Relaxed structures: Imm2 SrSi6N8(010) on P21 HfZrO4(001) [ferroelectric hafnia (100)]

2 cells of SrSi6N8(010) on 3 of HfZrO4(001), with [001] along [100]; the film is strained by +4.8% and −3.5% in the plane and +0.2% along its normal. The learned potential PET-MAD placed the film on the substrate, for up to three pairs of terminations. DFT then relaxed up to 6 Å on each side of the interface, with the rest of the substrate held and the rest of the film rigid, and the same atoms of each slab alone.

The interface (24 Hf, 64 N, 96 O, 48 Si, 8 Sr and 24 Zr atoms), relaxed in r2SCAN+rVV10:
264
Lattice="5.0394 0 0 0 15.181 0 0 0 53.76" pbc="T T F"
O 0.007 1.216 7.446
O 0.007 6.276 7.446
O 0.007 11.337 7.446
O 2.485 3.902 7.636
O 2.485 8.962 7.636
O 2.485 14.022 7.636
Hf 1.207 2.496 8.375
Hf 1.207 7.556 8.375
Hf 1.207 12.617 8.375
Hf 3.809 0.032 8.557
Hf 3.809 5.092 8.557
Hf 3.809 10.152 8.557
O 2.71 1.572 9.242
O 2.71 6.633 9.242
O 2.71 11.693 9.242
O 0.101 3.769 9.483
O 0.101 8.83 9.483
O 0.101 13.89 9.483
O 0.096 1.246 10.029
O 0.096 6.306 10.029
O 0.096 11.366 10.029
O 2.776 4.206 10.37
O 2.776 9.267 10.37
O 2.776 14.327 10.37
Zr 3.832 2.51 10.986
Zr 3.832 7.57 10.986
Zr 3.832 12.63 10.986
Zr 1.189 0.005 11.277
Zr 1.189 5.065 11.277
Zr 1.189 10.126 11.277
O 2.172 1.769 11.867
O 2.172 6.83 11.867
O 2.172 11.89 11.867
O 4.861 3.786 12.3
O 4.861 8.846 12.3
O 4.861 13.906 12.3
O 4.843 1.26 12.605
O 4.843 6.321 12.605
O 4.843 11.381 12.605
O 2.172 4.335 13.083
O 2.172 9.395 13.083
O 2.172 14.456 13.083
Hf 1.163 2.516 13.605
Hf 1.163 7.576 13.605
Hf 1.163 12.637 13.605
Hf 3.87 5.046 13.941
Hf 3.87 10.106 13.941
Hf 3.87 15.167 13.941
O 2.861 1.805 14.463
O 2.861 6.865 14.463
O 2.861 11.925 14.463
O 0.201 3.782 14.988
O 0.201 8.843 14.988
O 0.201 13.903 14.988
O 0.192 1.254 15.158
O 0.192 6.314 15.158
O 0.192 11.374 15.158
O 2.894 4.362 15.701
O 2.894 9.422 15.701
O 2.894 14.483 15.701
Zr 3.859 2.51 16.231
Zr 3.859 7.57 16.231
Zr 3.859 12.63 16.231
Zr 1.175 5.04 16.561
Zr 1.175 10.1 16.561
Zr 1.175 15.16 16.561
O 2.14 1.832 17.092
O 2.14 6.892 17.092
O 2.14 11.953 17.092
O 4.842 3.784 17.635
O 4.842 8.844 17.635
O 4.842 13.904 17.635
O 4.833 1.252 17.804
O 4.833 6.313 17.804
O 4.833 11.373 17.804
O 2.173 4.335 18.33
O 2.173 9.395 18.33
O 2.173 14.456 18.33
Hf 1.164 2.516 18.852
Hf 1.164 7.576 18.852
Hf 1.164 12.637 18.852
Hf 3.871 5.046 19.187
Hf 3.871 10.106 19.187
Hf 3.871 15.167 19.187
O 2.862 1.805 19.709
O 2.862 6.865 19.709
O 2.862 11.925 19.709
O 0.202 3.782 20.235
O 0.202 8.843 20.235
O 0.202 13.903 20.235
O 0.193 1.254 20.404
O 0.193 6.314 20.404
O 0.193 11.374 20.404
O 2.895 4.362 20.947
O 2.895 9.422 20.947
O 2.895 14.483 20.947
Zr 3.86 2.51 21.478
Zr 3.86 7.57 21.478
Zr 3.86 12.63 21.478
Zr 1.176 5.04 21.808
Zr 1.176 10.1 21.808
Zr 1.176 15.16 21.808
O 2.141 1.832 22.338
O 2.141 6.892 22.338
O 2.141 11.953 22.338
O 4.867 3.781 22.823
O 4.826 8.861 22.852
O 4.868 13.912 22.898
O 4.812 11.404 23.022
O 4.809 1.251 23.069
O 4.832 6.321 23.136
O 2.263 4.209 23.511
O 2.19 9.371 23.511
O 2.262 14.379 23.545
Hf 1.135 2.546 24.063
Hf 1.161 7.604 24.144
Hf 1.165 12.684 24.088
Hf 3.882 10.125 24.375
Hf 3.805 5.055 24.485
Hf 3.907 15.169 24.487
O 2.503 1.428 25.113
O 2.522 6.5 25.069
O 2.648 11.727 25.182
O 0.304 3.954 25.339
O 0.242 9.011 25.406
O 0.099 11.5 25.543
O 0.363 14.067 25.532
O 0.008 1.422 25.669
O 0.026 6.507 25.822
O 2.815 9.12 25.966
O 2.961 4.08 26.248
O 3 14.318 26.213
Zr 1.505 0.387 26.641
Zr 1.346 5.193 26.794
Zr 1.537 10.551 26.754
Zr 4.12 8.015 26.925
Zr 3.994 12.674 26.935
Zr 4.477 2.969 27.102
O 2.926 6.44 27.683
O 3.186 11.069 27.775
O 0.904 12.303 27.842
O 1.224 2.011 28.028
O 0.642 9.22 27.996
O 4.943 4.67 28.392
N 4.057 13.564 28.862
N 1.515 14.792 28.869
N 3.98 1.188 29.02
N 3.569 8.484 29.057
Si 2.672 7.038 29.192
Si 0.664 13.242 29.212
Si 0.627 1.142 29.345
N 0.94 6.974 29.279
Si 0.211 8.556 29.477
Si 3.203 14.895 29.523
Si 0.073 5.536 29.78
N 3.527 6.134 30.37
Sr 3.086 10.834 30.444
N 1.057 12.472 30.636
N 0.808 9.318 30.826
N 1.117 1.571 30.865
N 0.792 4.55 30.905
Sr 3.181 3.112 30.965
Si 3.177 14.503 31.901
Si 3.24 6.748 32.011
Si 0.72 12.938 32.225
Si 0.733 0.846 32.317
Si 0.691 8.462 32.277
Si 0.714 5.309 32.385
N 1.528 6.878 32.362
N 4.001 13.074 32.547
N 1.514 14.478 32.514
N 4.029 0.671 32.631
N 3.987 8.206 32.587
N 4.074 5.517 32.836
N 1.492 12.023 33.532
N 1.507 1.686 33.643
N 1.474 9.231 33.641
N 1.524 4.46 33.659
N 4.032 3.052 33.755
N 4.025 10.647 33.758
Si 3.237 9.086 33.932
Si 3.247 12.214 33.915
Si 3.251 1.498 33.96
Si 3.255 4.591 34.005
Si 0.672 3.064 34.282
Si 0.672 10.654 34.282
N 3.549 0.842 35.453
N 3.549 5.288 35.452
Sr 0.789 6.861 35.452
N 3.549 8.432 35.453
N 3.549 12.878 35.452
Sr 0.789 14.451 35.452
Si 0.671 3.065 36.623
Si 0.671 10.655 36.623
Si 3.239 1.512 36.947
Si 3.24 4.618 36.946
Si 3.239 9.102 36.947
Si 3.24 12.208 36.946
N 4.023 3.065 37.154
N 4.023 10.655 37.154
N 1.488 1.673 37.276
N 1.491 4.456 37.276
N 1.488 9.263 37.276
N 1.491 12.047 37.276
N 4.008 0.663 38.275
N 4.01 5.467 38.274
N 4.008 8.253 38.275
N 4.01 13.057 38.274
N 1.504 6.859 38.396
N 1.504 14.449 38.396
Si 0.719 0.821 38.602
Si 0.721 5.306 38.603
Si 0.719 8.412 38.602
Si 0.721 12.897 38.603
Si 3.192 6.859 38.927
Si 3.192 14.45 38.927
N 1.029 1.492 40.096
Sr 3.309 3.065 40.097
N 1.029 4.637 40.098
N 1.029 9.083 40.096
Sr 3.309 10.656 40.097
N 1.029 12.227 40.098
Si 3.191 6.86 41.268
Si 3.191 14.451 41.268
Si 0.726 0.82 41.589
Si 0.726 5.31 41.59
Si 0.726 8.41 41.589
Si 0.726 12.9 41.59
N 1.51 6.86 41.797
N 1.51 14.45 41.797
N 4.013 0.66 41.912
N 4.013 5.471 41.913
N 4.013 8.25 41.912
N 4.013 13.062 41.913
N 1.486 1.674 42.919
N 1.486 4.454 42.92
N 1.486 9.265 42.919
N 1.486 12.045 42.92
N 3.997 3.064 43.042
N 3.997 10.654 43.042
Si 3.231 1.5 43.215
Si 3.232 4.63 43.215
Si 3.231 9.09 43.215
Si 3.232 12.221 43.215
Si 0.652 3.065 43.593
Si 0.652 10.656 43.593
N 3.584 0.793 44.728
N 3.582 5.343 44.727
N 3.584 8.384 44.728
N 3.582 12.933 44.727
Sr 0.779 6.864 44.828
Sr 0.779 14.455 44.828
Si 2.969 1.692 45.965
Si 0.616 3.067 45.97
Si 2.969 4.443 45.963
Si 2.969 9.282 45.965
Si 0.616 10.657 45.97
Si 2.969 12.033 45.963
N 1.394 1.588 46.404
N 3.917 3.068 46.413
N 1.394 4.545 46.402
N 1.394 9.179 46.404
N 3.917 10.659 46.413
N 1.394 12.135 46.402

The strained slab of Imm2 SrSi6N8(010) alone (64 N, 48 Si and 8 Sr atoms), relaxed in r2SCAN+rVV10:
120
Lattice="5.0394 0 0 0 15.181 0 0 0 30.72" pbc="T T F"
N 0.815 6.905 6.594
Si 0.651 5.119 6.831
N 3.336 8.88 6.754
N 3.961 13.031 6.811
N 1.447 14.474 6.824
N 3.949 0.777 6.919
Si 0.499 13.098 7.236
Si 0.499 0.669 7.295
Si 2.107 7.835 7.336
Si 4.573 7.851 7.337
Si 3.174 14.476 7.29
N 3.345 6.778 8.086
Sr 3.399 10.887 8.243
Sr 3.363 2.995 8.435
N 0.924 4.622 8.427
N 0.826 8.647 8.372
N 1.048 12.122 8.467
N 1.117 1.509 8.576
Si 3.189 14.371 9.641
Si 3.24 6.71 9.769
Si 0.743 0.748 10.048
Si 0.754 5.196 9.991
Si 0.727 8.248 10.041
Si 0.735 12.796 10.013
N 1.499 14.355 10.197
N 4.037 0.557 10.337
N 1.566 6.732 10.293
N 4.025 12.964 10.309
N 4.067 5.335 10.376
N 4.066 8.093 10.42
N 1.541 4.304 11.285
N 1.535 9.19 11.27
N 1.513 11.949 11.325
N 1.513 1.542 11.384
N 4.058 2.943 11.461
N 4.058 10.558 11.455
Si 3.27 12.109 11.649
Si 3.269 1.4 11.665
Si 3.276 4.487 11.668
Si 3.276 9.008 11.659
Si 0.696 2.958 11.985
Si 0.696 10.549 11.985
N 3.573 0.736 13.156
N 3.573 5.182 13.155
Sr 0.813 6.755 13.155
N 3.573 8.326 13.156
N 3.573 12.772 13.155
Sr 0.813 14.345 13.155
Si 0.695 2.959 14.326
Si 0.695 10.55 14.326
Si 3.264 4.512 14.649
Si 3.264 12.103 14.649
Si 3.263 1.406 14.65
Si 3.263 8.997 14.65
N 4.047 2.959 14.857
N 4.047 10.55 14.857
N 1.512 1.567 14.979
N 1.515 4.351 14.979
N 1.512 9.157 14.979
N 1.515 11.941 14.979
N 4.032 0.557 15.978
N 4.034 5.361 15.977
N 4.032 8.147 15.978
N 4.034 12.951 15.977
N 1.528 6.753 16.099
N 1.528 14.344 16.099
Si 0.743 0.716 16.305
Si 0.745 5.2 16.306
Si 0.743 8.306 16.305
Si 0.745 12.791 16.306
Si 3.216 6.753 16.63
Si 3.216 14.344 16.63
N 1.053 1.387 17.799
Sr 3.333 2.96 17.8
N 1.053 4.531 17.801
N 1.053 8.977 17.799
Sr 3.333 10.55 17.8
N 1.053 12.122 17.801
Si 3.215 6.754 18.971
Si 3.215 14.345 18.971
Si 0.75 0.714 19.292
Si 0.75 5.204 19.293
Si 0.75 8.304 19.292
Si 0.75 12.794 19.293
N 1.534 6.754 19.5
N 1.534 14.344 19.5
N 4.037 0.554 19.615
N 4.037 5.365 19.616
N 4.037 8.145 19.615
N 4.037 12.956 19.616
N 1.51 1.569 20.622
N 1.51 4.349 20.623
N 1.51 9.159 20.622
N 1.51 11.939 20.623
N 4.021 2.958 20.745
N 4.021 10.549 20.745
Si 3.255 1.394 20.918
Si 3.256 4.524 20.918
Si 3.255 8.984 20.918
Si 3.256 12.115 20.918
Si 0.676 2.959 21.295
Si 0.676 10.55 21.295
N 3.608 0.687 22.431
N 3.606 5.237 22.429
N 3.608 8.278 22.431
N 3.606 12.827 22.429
Sr 0.803 6.758 22.53
Sr 0.803 14.349 22.53
Si 2.993 1.586 23.668
Si 0.64 2.961 23.673
Si 2.993 4.337 23.666
Si 2.993 9.177 23.668
Si 0.64 10.551 23.673
Si 2.993 11.927 23.666
N 1.418 1.483 24.107
N 3.941 2.963 24.116
N 1.418 4.439 24.105
N 1.418 9.073 24.107
N 3.941 10.553 24.116
N 1.418 12.029 24.105
